Relaxed structures from a DFT study of H2S adsorbed on bare θ-TaN(0001), ending in Ta

They can include metastable forms and reference structures, such as a clean host or a free molecule. Learned potentials proposed many of the starting structures, and made any amorphous part.

A slab (H2N36STa48), relaxed in r2SCAN+rVV10 with the first 36 atoms held:
87
Lattice="10.1499 0 0 -5.0749 8.79 0 0 0 26" pbc="T T F"
Ta 0 0 5
Ta 5.075 0 5
Ta 2.537 1.465 5
Ta 7.612 1.465 5
Ta 0 2.93 5
Ta 5.075 2.93 5
Ta -2.537 4.395 5
Ta 2.537 4.395 5
Ta 0 5.86 5
Ta 5.075 5.86 5
Ta -2.537 7.325 5
Ta 2.537 7.325 5
N 3.383 0 6.44
N 8.458 0 6.44
N 0.846 1.465 6.44
N 5.921 1.465 6.44
N -1.692 2.93 6.44
N 3.383 2.93 6.44
N 0.846 4.395 6.44
N 5.921 4.395 6.44
N -1.692 5.86 6.44
N 3.383 5.86 6.44
N -4.229 7.325 6.44
N 0.846 7.325 6.44
Ta 0 0 7.88
Ta 5.075 0 7.88
Ta 2.537 1.465 7.88
Ta 7.612 1.465 7.88
Ta 0 2.93 7.88
Ta 5.075 2.93 7.88
Ta -2.537 4.395 7.88
Ta 2.537 4.395 7.88
Ta 0 5.86 7.88
Ta 5.075 5.86 7.88
Ta -2.537 7.325 7.88
Ta 2.537 7.325 7.88
N 3.383 -0.001 9.322
N 0.844 1.466 9.322
N 5.92 1.464 9.322
N -1.692 2.93 9.326
N 3.384 2.929 9.321
N 0.844 4.393 9.323
N 5.923 4.394 9.322
N -1.693 5.857 9.323
N 3.383 5.859 9.322
N -4.23 7.325 9.321
N 0.845 7.324 9.322
N 3.383 8.789 9.322
Ta -0.001 0.001 10.768
Ta 2.539 1.466 10.766
Ta 7.614 1.467 10.77
Ta -0.001 2.93 10.776
Ta 5.076 2.93 10.768
Ta -2.537 4.394 10.776
Ta 2.537 4.394 10.767
Ta -0.002 5.857 10.768
Ta 5.075 5.862 10.766
Ta -2.538 7.324 10.767
Ta 2.537 7.324 10.767
Ta -0.001 8.789 10.767
N 3.381 0.002 12.178
N 0.852 1.458 12.18
N 5.917 1.46 12.175
N -1.692 2.93 12.196
N 3.389 2.928 12.176
N 0.849 4.401 12.186
N 5.911 4.397 12.18
N -1.688 5.865 12.186
N 3.386 5.86 12.178
N 0.841 7.317 12.178
N 5.916 7.329 12.176
N 3.381 8.784 12.175
Ta 10.143 0.002 13.647
Ta 7.585 1.419 13.639
Ta 2.53 1.471 13.641
Ta 5.079 2.925 13.647
Ta 2.56 4.402 13.641
Ta 0.007 5.872 13.632
Ta 5.084 5.856 13.641
Ta -2.543 7.348 13.641
Ta 2.533 7.315 13.647
Ta -0.007 8.781 13.647
Ta 0.028 2.921 13.673
Ta 7.591 4.415 13.673
S -1.215 3.755 15.637
H 8.454 2.922 16.605
H -0.713 4.624 16.576

A slab (H2N36STa48), relaxed in r2SCAN+rVV10 with the first 36 atoms held:
87
Lattice="10.1499 0 0 -5.0749 8.79 0 0 0 26" pbc="T T F"
Ta 0 0 5
Ta 5.075 0 5
Ta 2.537 1.465 5
Ta 7.612 1.465 5
Ta 0 2.93 5
Ta 5.075 2.93 5
Ta -2.537 4.395 5
Ta 2.537 4.395 5
Ta 0 5.86 5
Ta 5.075 5.86 5
Ta -2.537 7.325 5
Ta 2.537 7.325 5
N 3.383 0 6.44
N 8.458 0 6.44
N 0.846 1.465 6.44
N 5.921 1.465 6.44
N -1.692 2.93 6.44
N 3.383 2.93 6.44
N 0.846 4.395 6.44
N 5.921 4.395 6.44
N -1.692 5.86 6.44
N 3.383 5.86 6.44
N -4.229 7.325 6.44
N 0.846 7.325 6.44
Ta 0 0 7.88
Ta 5.075 0 7.88
Ta 2.537 1.465 7.88
Ta 7.612 1.465 7.88
Ta 0 2.93 7.88
Ta 5.075 2.93 7.88
Ta -2.537 4.395 7.88
Ta 2.537 4.395 7.88
Ta 0 5.86 7.88
Ta 5.075 5.86 7.88
Ta -2.537 7.325 7.88
Ta 2.537 7.325 7.88
N 3.381 0 9.322
N 0.844 1.467 9.322
N 5.919 1.463 9.322
N -1.691 2.929 9.322
N 3.381 2.931 9.323
N 0.846 4.394 9.328
N 5.922 4.394 9.321
N -1.691 5.86 9.324
N 3.383 5.857 9.322
N -4.228 7.324 9.323
N 0.844 7.323 9.323
N 3.382 8.787 9.32
Ta 5.072 0 10.767
Ta 2.534 1.469 10.768
Ta 7.611 1.461 10.763
Ta -0.002 2.931 10.777
Ta 5.076 2.931 10.764
Ta -2.533 4.394 10.768
Ta 2.538 4.396 10.777
Ta -0.001 5.859 10.777
Ta 5.078 5.859 10.765
Ta -2.538 7.328 10.77
Ta 2.535 7.321 10.767
Ta 5.074 8.789 10.764
N 3.376 0.011 12.186
N 0.839 1.462 12.174
N 5.919 1.463 12.179
N 3.388 2.928 12.174
N 8.447 2.918 12.177
N 0.85 4.392 12.223
N 5.929 4.391 12.177
N -1.698 5.863 12.181
N 3.392 5.865 12.178
N -4.231 7.326 12.184
N 0.845 7.331 12.177
N 3.379 8.783 12.174
Ta -0.006 0.01 13.638
Ta 2.53 1.461 13.636
Ta 7.6 1.455 13.635
Ta 5.064 2.907 13.636
Ta 7.588 4.371 13.636
Ta 5.098 5.855 13.637
Ta -2.537 7.326 13.647
Ta 2.574 7.346 13.637
Ta -0.011 8.782 13.643
Ta -0.033 2.9 13.668
Ta 2.6 4.409 13.669
Ta -0.006 5.891 13.655
H -3.376 5.856 14.703
H -0.855 7.338 14.728
S 0.886 4.365 15.408

A slab (H2N36STa48), relaxed in rev-vdW-DF2 with the first 36 atoms held:
87
Lattice="10.1844 0 0 -5.0922 8.8199 0 0 0 26.0884" pbc="T T F"
Ta 0 0 5.017
Ta 5.092 0 5.017
Ta 2.546 1.47 5.017
Ta 7.638 1.47 5.017
Ta 0 2.94 5.017
Ta 5.092 2.94 5.017
Ta -2.546 4.41 5.017
Ta 2.546 4.41 5.017
Ta 0 5.88 5.017
Ta 5.092 5.88 5.017
Ta -2.546 7.35 5.017
Ta 2.546 7.35 5.017
N 3.394 0 6.462
N 8.487 0 6.462
N 0.849 1.47 6.462
N 5.941 1.47 6.462
N -1.698 2.94 6.462
N 3.395 2.94 6.462
N 0.849 4.41 6.462
N 5.941 4.41 6.462
N -1.698 5.88 6.462
N 3.394 5.88 6.462
N -4.243 7.35 6.462
N 0.849 7.35 6.462
Ta 0 0 7.907
Ta 5.092 0 7.907
Ta 2.546 1.47 7.907
Ta 7.638 1.47 7.907
Ta 0 2.94 7.907
Ta 5.092 2.94 7.907
Ta -2.546 4.41 7.907
Ta 2.546 4.41 7.907
Ta 0 5.88 7.907
Ta 5.092 5.88 7.907
Ta -2.546 7.35 7.907
Ta 2.546 7.35 7.907
N 3.394 -0.001 9.354
N 8.487 -0.001 9.354
N 0.847 1.472 9.354
N 5.941 1.47 9.354
N -1.697 2.94 9.358
N 3.395 2.94 9.353
N 0.847 4.408 9.355
N 5.944 4.409 9.354
N -1.698 5.878 9.355
N 3.394 5.879 9.354
N 0.848 7.349 9.354
N -4.244 7.35 9.353
Ta 0 0.001 10.804
Ta 2.547 1.471 10.803
Ta 7.639 1.472 10.807
Ta -0.001 2.941 10.812
Ta 5.094 2.94 10.804
Ta -2.545 4.409 10.812
Ta 2.546 4.409 10.804
Ta -0.002 5.877 10.804
Ta 5.093 5.881 10.803
Ta -2.547 7.349 10.804
Ta 2.545 7.349 10.803
Ta -0.001 8.819 10.803
N 3.393 0.003 12.22
N 0.854 1.465 12.222
N 5.936 1.466 12.217
N -1.697 2.941 12.239
N 3.4 2.937 12.219
N 0.851 4.416 12.229
N 5.934 4.412 12.222
N -1.694 5.885 12.23
N 3.398 5.88 12.22
N 0.845 7.343 12.219
N 5.936 7.353 12.219
N 3.394 8.813 12.217
Ta 10.176 0 13.688
Ta 7.614 1.428 13.681
Ta 2.539 1.476 13.683
Ta 0.027 2.928 13.716
Ta 5.096 2.933 13.688
Ta 2.567 4.418 13.684
Ta 7.614 4.428 13.717
Ta 0.01 5.897 13.674
Ta 5.101 5.877 13.683
Ta 2.543 7.34 13.688
Ta -2.55 7.372 13.684
Ta -0.007 8.813 13.688
S -1.218 3.769 15.692
H -0.712 4.646 16.645
H 8.48 2.926 16.667

A slab (H2N36STa48), relaxed in vdW-DF2 with the first 36 atoms held:
87
Lattice="10.427 0 0 -5.2135 9.03 0 0 0 26.7098" pbc="T T F"
Ta 0 0 5.136
Ta 5.214 0 5.136
Ta 2.606 1.505 5.136
Ta 7.82 1.505 5.136
Ta 0 3.01 5.136
Ta 5.214 3.01 5.136
Ta -2.606 4.515 5.136
Ta 2.606 4.515 5.136
Ta 0 6.02 5.136
Ta 5.213 6.02 5.136
Ta -2.606 7.525 5.136
Ta 2.606 7.525 5.136
N 3.475 0 6.616
N 8.689 0 6.616
N 0.869 1.505 6.616
N 6.083 1.505 6.616
N -1.738 3.01 6.616
N 3.475 3.01 6.616
N 0.869 4.515 6.616
N 6.083 4.515 6.616
N -1.738 6.02 6.616
N 3.475 6.02 6.616
N -4.345 7.525 6.616
N 0.869 7.525 6.616
Ta 0 0 8.095
Ta 5.214 0 8.095
Ta 2.606 1.505 8.095
Ta 7.82 1.505 8.095
Ta 0 3.01 8.095
Ta 5.214 3.01 8.095
Ta -2.606 4.515 8.095
Ta 2.606 4.515 8.095
Ta 0 6.02 8.095
Ta 5.213 6.02 8.095
Ta -2.606 7.525 8.095
Ta 2.606 7.525 8.095
N 3.475 -0.001 9.576
N 8.689 -0.001 9.575
N 0.867 1.507 9.577
N 6.082 1.505 9.575
N -1.738 3.01 9.581
N 3.476 3.009 9.576
N 0.867 4.512 9.577
N 6.085 4.514 9.577
N -1.739 6.017 9.577
N 3.475 6.019 9.576
N -4.346 7.525 9.576
N 0.868 7.524 9.576
Ta 0 0.002 11.063
Ta 2.608 1.507 11.061
Ta 7.822 1.508 11.064
Ta -0.002 3.011 11.073
Ta 5.215 3.011 11.063
Ta -2.605 4.514 11.073
Ta 2.607 4.514 11.062
Ta -0.003 6.016 11.061
Ta 5.214 6.022 11.061
Ta -2.608 7.524 11.062
Ta 2.606 7.523 11.06
Ta -0.001 9.029 11.06
N 3.473 0.001 12.502
N 0.872 1.505 12.508
N 6.077 1.499 12.496
N -1.738 3.01 12.523
N 3.481 3.008 12.501
N 0.871 4.519 12.513
N 6.081 4.518 12.508
N -1.736 6.023 12.513
N 3.478 6.018 12.502
N 0.864 7.516 12.498
N 6.078 7.528 12.501
N 3.473 9.023 12.496
Ta 7.788 1.45 14.006
Ta 2.596 1.512 14.016
Ta 5.215 3.001 14.022
Ta 2.627 4.524 14.016
Ta 0.017 6.05 14.001
Ta 5.225 6.014 14.016
Ta -2.609 7.547 14.016
Ta 2.605 7.512 14.02
Ta -0.01 9.022 14.02
Ta 5.205 9.027 14.022
Ta 0.032 2.993 14.063
Ta 7.789 4.534 14.062
S -1.269 3.827 16.106
H 8.656 2.983 17.064
H -0.782 4.694 17.068

A slab (H2N36STa48), relaxed in RPBE with the first 36 atoms held:
87
Lattice="10.2676 0 0 -5.1338 8.892 0 0 0 26.3016" pbc="T T F"
Ta 0 0 5.058
Ta 5.134 0 5.058
Ta 2.566 1.482 5.058
Ta 7.7 1.482 5.058
Ta 0 2.964 5.058
Ta 5.134 2.964 5.058
Ta -2.566 4.446 5.058
Ta 2.566 4.446 5.058
Ta 0 5.928 5.058
Ta 5.134 5.928 5.058
Ta -2.566 7.41 5.058
Ta 2.566 7.41 5.058
N 3.422 0 6.515
N 8.556 0 6.515
N 0.856 1.482 6.515
N 5.99 1.482 6.515
N -1.712 2.964 6.515
N 3.422 2.964 6.515
N 0.856 4.446 6.515
N 5.99 4.446 6.515
N -1.712 5.928 6.515
N 3.422 5.928 6.515
N -4.278 7.41 6.515
N 0.856 7.41 6.515
Ta 0 0 7.971
Ta 5.134 0 7.971
Ta 2.566 1.482 7.971
Ta 7.7 1.482 7.971
Ta 0 2.964 7.971
Ta 5.134 2.964 7.971
Ta -2.566 4.446 7.971
Ta 2.566 4.446 7.971
Ta 0 5.928 7.971
Ta 5.134 5.928 7.971
Ta -2.566 7.41 7.971
Ta 2.566 7.41 7.971
N 3.422 -0.001 9.43
N 8.556 -0.001 9.429
N 0.853 1.484 9.431
N 5.989 1.482 9.429
N -1.711 2.964 9.435
N 3.423 2.963 9.43
N 0.854 4.443 9.431
N 5.992 4.445 9.431
N -1.713 5.925 9.431
N 3.422 5.927 9.43
N -4.279 7.41 9.43
N 0.855 7.409 9.43
Ta -0.001 0.001 10.893
Ta 2.568 1.483 10.891
Ta 7.702 1.484 10.895
Ta -0.001 2.965 10.902
Ta 5.135 2.964 10.893
Ta -2.566 4.445 10.902
Ta 2.567 4.445 10.892
Ta -0.002 5.925 10.892
Ta 5.135 5.93 10.891
Ta -2.568 7.409 10.892
Ta 2.566 7.409 10.89
Ta -0.001 8.891 10.89
N 3.42 0.002 12.317
N 0.861 1.477 12.321
N 5.984 1.477 12.314
N -1.711 2.965 12.338
N 3.428 2.962 12.316
N 5.982 4.448 12.321
N 0.858 4.452 12.328
N -1.707 5.933 12.328
N 3.426 5.927 12.317
N 0.851 7.402 12.316
N 5.985 7.414 12.316
N 3.42 8.885 12.314
Ta 10.26 0 13.799
Ta 7.673 1.435 13.79
Ta 2.559 1.488 13.793
Ta 0.027 2.953 13.832
Ta 5.138 2.958 13.799
Ta 2.589 4.454 13.794
Ta 7.677 4.464 13.833
Ta 0.011 5.947 13.783
Ta 5.143 5.924 13.793
Ta -2.571 7.433 13.794
Ta 2.563 7.399 13.797
Ta -0.008 8.883 13.797
S -1.234 3.79 15.826
H 8.549 2.951 16.802
H -0.733 4.657 16.784

A slab (H2N36STa48), relaxed in rev-vdW-DF2 with the first 36 atoms held:
87
Lattice="10.1844 0 0 -5.0922 8.8199 0 0 0 26.0884" pbc="T T F"
Ta 0 0 5.017
Ta 5.092 0 5.017
Ta 2.546 1.47 5.017
Ta 7.638 1.47 5.017
Ta 0 2.94 5.017
Ta 5.092 2.94 5.017
Ta -2.546 4.41 5.017
Ta 2.546 4.41 5.017
Ta 0 5.88 5.017
Ta 5.092 5.88 5.017
Ta -2.546 7.35 5.017
Ta 2.546 7.35 5.017
N 3.394 0 6.462
N 8.487 0 6.462
N 0.849 1.47 6.462
N 5.941 1.47 6.462
N -1.698 2.94 6.462
N 3.395 2.94 6.462
N 0.849 4.41 6.462
N 5.941 4.41 6.462
N -1.698 5.88 6.462
N 3.394 5.88 6.462
N -4.243 7.35 6.462
N 0.849 7.35 6.462
Ta 0 0 7.907
Ta 5.092 0 7.907
Ta 2.546 1.47 7.907
Ta 7.638 1.47 7.907
Ta 0 2.94 7.907
Ta 5.092 2.94 7.907
Ta -2.546 4.41 7.907
Ta 2.546 4.41 7.907
Ta 0 5.88 7.907
Ta 5.092 5.88 7.907
Ta -2.546 7.35 7.907
Ta 2.546 7.35 7.907
N 3.393 0 9.354
N 0.847 1.472 9.354
N 5.94 1.468 9.354
N -1.697 2.94 9.354
N 3.393 2.941 9.354
N 0.849 4.41 9.36
N 5.943 4.41 9.354
N -1.696 5.88 9.356
N 3.395 5.878 9.354
N -4.242 7.349 9.355
N 0.847 7.348 9.355
N 3.394 8.818 9.353
Ta 5.089 0 10.804
Ta 10.184 -0.001 10.801
Ta 2.543 1.474 10.804
Ta 7.637 1.467 10.8
Ta -0.001 2.941 10.812
Ta 5.093 2.941 10.801
Ta -2.542 4.409 10.805
Ta 2.547 4.411 10.812
Ta -0.001 5.879 10.812
Ta 5.095 5.879 10.802
Ta 2.543 7.346 10.804
Ta -2.546 7.352 10.806
N 3.388 0.009 12.229
N 0.843 1.468 12.216
N 5.939 1.467 12.222
N 3.398 2.938 12.216
N 8.477 2.93 12.219
N 5.948 4.406 12.22
N -1.702 5.881 12.224
N 3.403 5.886 12.221
N -4.244 7.351 12.226
N 0.85 7.356 12.22
N 3.391 8.815 12.216
N 0.853 4.408 12.263
Ta -0.002 0.01 13.68
Ta 2.541 1.462 13.678
Ta 7.626 1.464 13.68
Ta -0.031 2.91 13.708
Ta 5.079 2.917 13.679
Ta 2.608 4.423 13.708
Ta 7.613 4.386 13.679
Ta -0.005 5.909 13.697
Ta 5.11 5.878 13.682
Ta -2.546 7.348 13.691
Ta 2.582 7.375 13.679
Ta -0.008 8.811 13.686
H -3.387 5.876 14.759
H -0.857 7.362 14.782
S 0.883 4.384 15.457

A slab (H2N36STa48), relaxed in vdW-DF2 with the first 36 atoms held:
87
Lattice="10.427 0 0 -5.2135 9.03 0 0 0 26.7098" pbc="T T F"
Ta 0 0 5.136
Ta 5.214 0 5.136
Ta 2.606 1.505 5.136
Ta 7.82 1.505 5.136
Ta 0 3.01 5.136
Ta 5.214 3.01 5.136
Ta -2.606 4.515 5.136
Ta 2.606 4.515 5.136
Ta 0 6.02 5.136
Ta 5.213 6.02 5.136
Ta -2.606 7.525 5.136
Ta 2.606 7.525 5.136
N 3.475 0 6.616
N 8.689 0 6.616
N 0.869 1.505 6.616
N 6.083 1.505 6.616
N -1.738 3.01 6.616
N 3.475 3.01 6.616
N 0.869 4.515 6.616
N 6.083 4.515 6.616
N -1.738 6.02 6.616
N 3.475 6.02 6.616
N -4.345 7.525 6.616
N 0.869 7.525 6.616
Ta 0 0 8.095
Ta 5.214 0 8.095
Ta 2.606 1.505 8.095
Ta 7.82 1.505 8.095
Ta 0 3.01 8.095
Ta 5.214 3.01 8.095
Ta -2.606 4.515 8.095
Ta 2.606 4.515 8.095
Ta 0 6.02 8.095
Ta 5.213 6.02 8.095
Ta -2.606 7.525 8.095
Ta 2.606 7.525 8.095
N 3.474 0 9.576
N 0.867 1.507 9.577
N 6.081 1.503 9.576
N -1.737 3.01 9.576
N 3.473 3.012 9.577
N 0.869 4.514 9.583
N 6.084 4.514 9.576
N -1.737 6.02 9.578
N 3.475 6.017 9.577
N -4.343 7.524 9.577
N 0.867 7.523 9.577
N 3.474 9.028 9.575
Ta 5.21 0 11.061
Ta 10.426 -0.001 11.058
Ta 2.603 1.51 11.062
Ta 7.819 1.501 11.058
Ta -0.001 3.011 11.072
Ta 5.215 3.011 11.059
Ta -2.601 4.515 11.063
Ta 2.607 4.516 11.072
Ta -0.001 6.02 11.072
Ta 5.217 6.019 11.06
Ta -2.607 7.527 11.063
Ta 2.603 7.52 11.062
N 3.467 0.008 12.513
N 0.86 1.502 12.499
N 6.08 1.501 12.506
N 3.482 3.011 12.499
N 8.68 3 12.505
N 6.091 4.512 12.502
N -1.741 6.025 12.508
N 3.486 6.021 12.506
N -4.343 7.525 12.511
N 0.865 7.53 12.503
N 3.471 9.022 12.498
N 0.871 4.516 12.557
Ta -0.001 0.012 14.01
Ta 2.607 1.488 14.006
Ta 7.809 1.5 14.011
Ta -0.034 2.972 14.048
Ta 5.199 2.985 14.01
Ta 2.677 4.527 14.049
Ta 7.789 4.48 14.008
Ta -0.006 6.047 14.034
Ta 5.219 6.017 14.012
Ta -2.613 7.533 14.02
Ta 2.649 7.559 14.009
Ta 0 9.028 14.018
H -3.47 6.012 15.054
H -0.88 7.54 15.085
S 0.902 4.493 15.823

A slab (H2N36STa48), relaxed in RPBE with the first 36 atoms held:
87
Lattice="10.2676 0 0 -5.1338 8.892 0 0 0 26.3016" pbc="T T F"
Ta 0 0 5.058
Ta 5.134 0 5.058
Ta 2.566 1.482 5.058
Ta 7.7 1.482 5.058
Ta 0 2.964 5.058
Ta 5.134 2.964 5.058
Ta -2.566 4.446 5.058
Ta 2.566 4.446 5.058
Ta 0 5.928 5.058
Ta 5.134 5.928 5.058
Ta -2.566 7.41 5.058
Ta 2.566 7.41 5.058
N 3.422 0 6.515
N 8.556 0 6.515
N 0.856 1.482 6.515
N 5.99 1.482 6.515
N -1.712 2.964 6.515
N 3.422 2.964 6.515
N 0.856 4.446 6.515
N 5.99 4.446 6.515
N -1.712 5.928 6.515
N 3.422 5.928 6.515
N -4.278 7.41 6.515
N 0.856 7.41 6.515
Ta 0 0 7.971
Ta 5.134 0 7.971
Ta 2.566 1.482 7.971
Ta 7.7 1.482 7.971
Ta 0 2.964 7.971
Ta 5.134 2.964 7.971
Ta -2.566 4.446 7.971
Ta 2.566 4.446 7.971
Ta 0 5.928 7.971
Ta 5.134 5.928 7.971
Ta -2.566 7.41 7.971
Ta 2.566 7.41 7.971
N 3.421 0 9.43
N 0.853 1.484 9.43
N 5.988 1.48 9.43
N -1.711 2.963 9.43
N 3.42 2.965 9.431
N 0.856 4.446 9.436
N 5.991 4.445 9.43
N -1.71 5.928 9.432
N 3.422 5.925 9.43
N -4.277 7.409 9.431
N 0.854 7.408 9.431
N 3.421 8.89 9.429
Ta 5.131 0 10.892
Ta 10.267 -0.001 10.889
Ta 2.564 1.486 10.892
Ta 7.699 1.479 10.888
Ta -0.002 2.965 10.901
Ta 5.135 2.965 10.889
Ta -2.562 4.446 10.893
Ta 2.568 4.447 10.901
Ta -0.001 5.928 10.901
Ta 5.137 5.927 10.89
Ta -2.567 7.412 10.894
Ta 2.564 7.406 10.892
N 3.415 0.009 12.326
N 0.849 1.48 12.314
N 5.987 1.48 12.319
N 3.427 2.962 12.315
N 8.546 2.954 12.318
N 5.997 4.442 12.317
N -1.717 5.93 12.322
N 3.431 5.933 12.319
N -4.279 7.411 12.324
N 0.856 7.416 12.318
N 3.419 8.886 12.314
N 0.859 4.444 12.363
Ta -0.003 0.012 13.79
Ta 2.563 1.472 13.787
Ta 7.688 1.475 13.789
Ta -0.032 2.936 13.822
Ta 5.12 2.94 13.789
Ta 7.672 4.423 13.789
Ta 2.628 4.459 13.822
Ta 5.153 5.925 13.791
Ta -0.006 5.956 13.81
Ta -2.568 7.41 13.799
Ta 2.605 7.437 13.79
Ta -0.008 8.884 13.796
H -3.419 5.923 14.868
H -0.865 7.423 14.889
S 0.892 4.423 15.583
